Relaxed surfaces of CaNi4Al (Cmmm)

Miller indices refer to the conventional cell with roughly a = 5.0 Å, b = 8.5 Å, c = 4.0 Å. A slab's termination, or an adsorbate's site, needn't be the most stable one. Unless it was free, the lattice is the bulk crystal's, which may come from another functional.

A (110) slab (4 Al, 4 Ca and 16 Ni atoms), relaxed in PBEsol with the first 12 atoms held:
24
Lattice="3.9403 0 0 0 4.9116 0 0 0 30.6927" pbc="T T F"
Ca 0 0 11.776
Ni 1.97 2.456 11.776
Ni 0 2.396 13.168
Ni 1.97 1.217 13.909
Al 1.97 3.673 13.909
Ni 0 0.038 14.65
Ca 0 2.434 16.042
Ni 1.97 4.89 16.042
Ni 0 4.83 17.434
Al 1.97 1.195 18.175
Ni 1.97 3.651 18.175
Ni 0 2.471 18.917
Ca 0 2.461 7.444
Ni 1.97 0.052 7.632
Ni 0 4.844 8.929
Al 1.97 1.255 9.643
Ni 1.97 3.665 9.608
Ni 0 2.517 10.355
Ni 1.97 2.416 20.313
Ca 0 4.848 20.286
Ni 0 2.375 21.872
Ni 1.97 1.104 22.273
Al 1.97 3.568 22.576
Ni 0 0.034 22.887

A (010) slab (4 Al, 4 Ca and 16 Ni atoms), relaxed in PBEsol with the first 9 atoms held:
24
Lattice="3.9403 0 0 0 4.9334 0 0 0 30.5328" pbc="T T F"
Ni 1.97 1.233 12.405
Ni 1.97 3.7 12.405
Ni 0 0 13.052
Al 1.97 0 14.528
Ca 0 2.467 14.528
Ni 0 0 16.004
Ni 1.97 1.233 16.652
Ni 1.97 3.7 16.652
Ni 0 2.467 17.3
Ni 0 0 7.736
Ni 1.97 1.197 8.268
Ni 1.97 3.737 8.268
Ni 0 2.467 8.478
Ca 0 0 10.299
Al 1.97 2.467 10.256
Ni 0 2.467 11.8
Ca 0 0 18.774
Al 1.97 2.467 18.763
Ni 0 2.467 20.256
Ni 1.97 1.27 20.924
Ni 1.97 3.664 20.924
Ni 0 0 21.535
Al 1.97 0 22.919
Ca 0 2.467 23.003

A (100) slab (5 Al, 5 Ca and 20 Ni atoms), relaxed in PBEsol:
30
Lattice="3.9403 0 0 0 8.4944 0 0 0 27.3535" pbc="T T F"
Ni 1.97 6.346 7.692
Ca 0 0.023 8.61
Al 1.97 4.168 8.629
Ni 0 5.618 8.768
Ni 0 2.882 9.047
Ni 1.97 2.147 10.02
Ni 1.97 6.4 9.967
Al 1.97 0.002 11.165
Ni 0 1.443 11.166
Ni 0 7.056 11.163
Ca 0 4.287 11.254
Ni 1.97 6.377 12.435
Ni 1.97 2.101 12.453
Ni 0 2.76 13.677
Al 1.97 4.245 13.677
Ni 0 5.727 13.677
Ca 0 8.484 13.677
Ni 1.97 2.101 14.901
Ni 1.97 6.377 14.918
Ca 0 4.287 16.1
Al 1.97 0.002 16.188
Ni 0 1.443 16.188
Ni 0 7.056 16.191
Ni 1.97 2.147 17.333
Ni 1.97 6.4 17.387
Ni 0 2.882 18.306
Ni 0 5.618 18.585
Ca 0 0.023 18.744
Al 1.97 4.168 18.724
Ni 1.97 6.346 19.661

A (201) slab (10 Al, 10 Ca and 40 Ni atoms), relaxed in PBEsol:
60
Lattice="6.2968 0 0 -1.1345 12.5423 0 0 0 25.474" pbc="T T F"
Al -1.005 12.416 7.644
Ca 1.289 10.265 8.342
Ca 1.843 4.133 8.387
Ni 2.131 0.727 8.635
Ni 4.646 10.321 8.633
Ni 0.093 1.976 8.716
Ni 5.088 4.033 8.67
Ni 3.897 6.103 8.724
Ni 1.652 7.11 8.668
Ni -0.532 8.082 8.738
Ni 3.224 12.243 8.744
Al 4.071 2.013 9.438
Al 3.5 8.337 9.528
Ni 1.871 2.129 10.543
Ni 3.803 4.206 10.604
Ni 1.287 8.341 10.621
Ni 3.249 10.518 10.574
Ni 3.12 0.034 10.683
Ca 6.292 0.023 10.709
Ni 5.995 3.162 10.677
Ca -0.566 6.254 10.697
Ni 2.573 6.27 10.664
Ni 5.437 9.413 10.663
Al 1.06 10.537 11.641
Al 1.63 4.266 11.664
Ni 1.96 0.199 12.743
Ni 0.683 2.253 12.737
Ca 3.831 2.253 12.737
Ni 5.702 4.307 12.731
Ni 3.55 5.389 12.738
Ni 1.402 6.49 12.735
Ni 0.115 8.524 12.737
Ca 3.264 8.524 12.737
Ni 5.126 10.558 12.739
Ni 2.978 11.659 12.736
Al 6.032 0.239 13.81
Al 5.468 6.51 13.834
Ni 1.668 1.343 14.797
Ca 1.37 4.482 14.765
Ni 4.542 4.472 14.791
Ni 1.09 7.635 14.811
Ca 0.797 10.793 14.777
Ni 3.955 10.778 14.81
Ni 3.859 0.299 14.87
Ni 5.791 2.376 14.931
Ni 3.279 6.53 14.9
Ni 5.241 8.706 14.853
Al 3.028 8.71 15.946
Al 3.591 2.493 16.036
Ni 3.303 4.804 16.73
Ni 0.763 8.966 16.736
Ni 2.574 0.472 16.804
Ni 1.273 2.529 16.758
Ni 5.531 3.779 16.839
Ni 1.882 6.726 16.841
Ni 4.875 9.937 16.806
Ni 2.63 10.945 16.75
Ca 5.82 0.372 17.087
Ca 5.238 6.783 17.133
Al 1.236 4.632 17.83
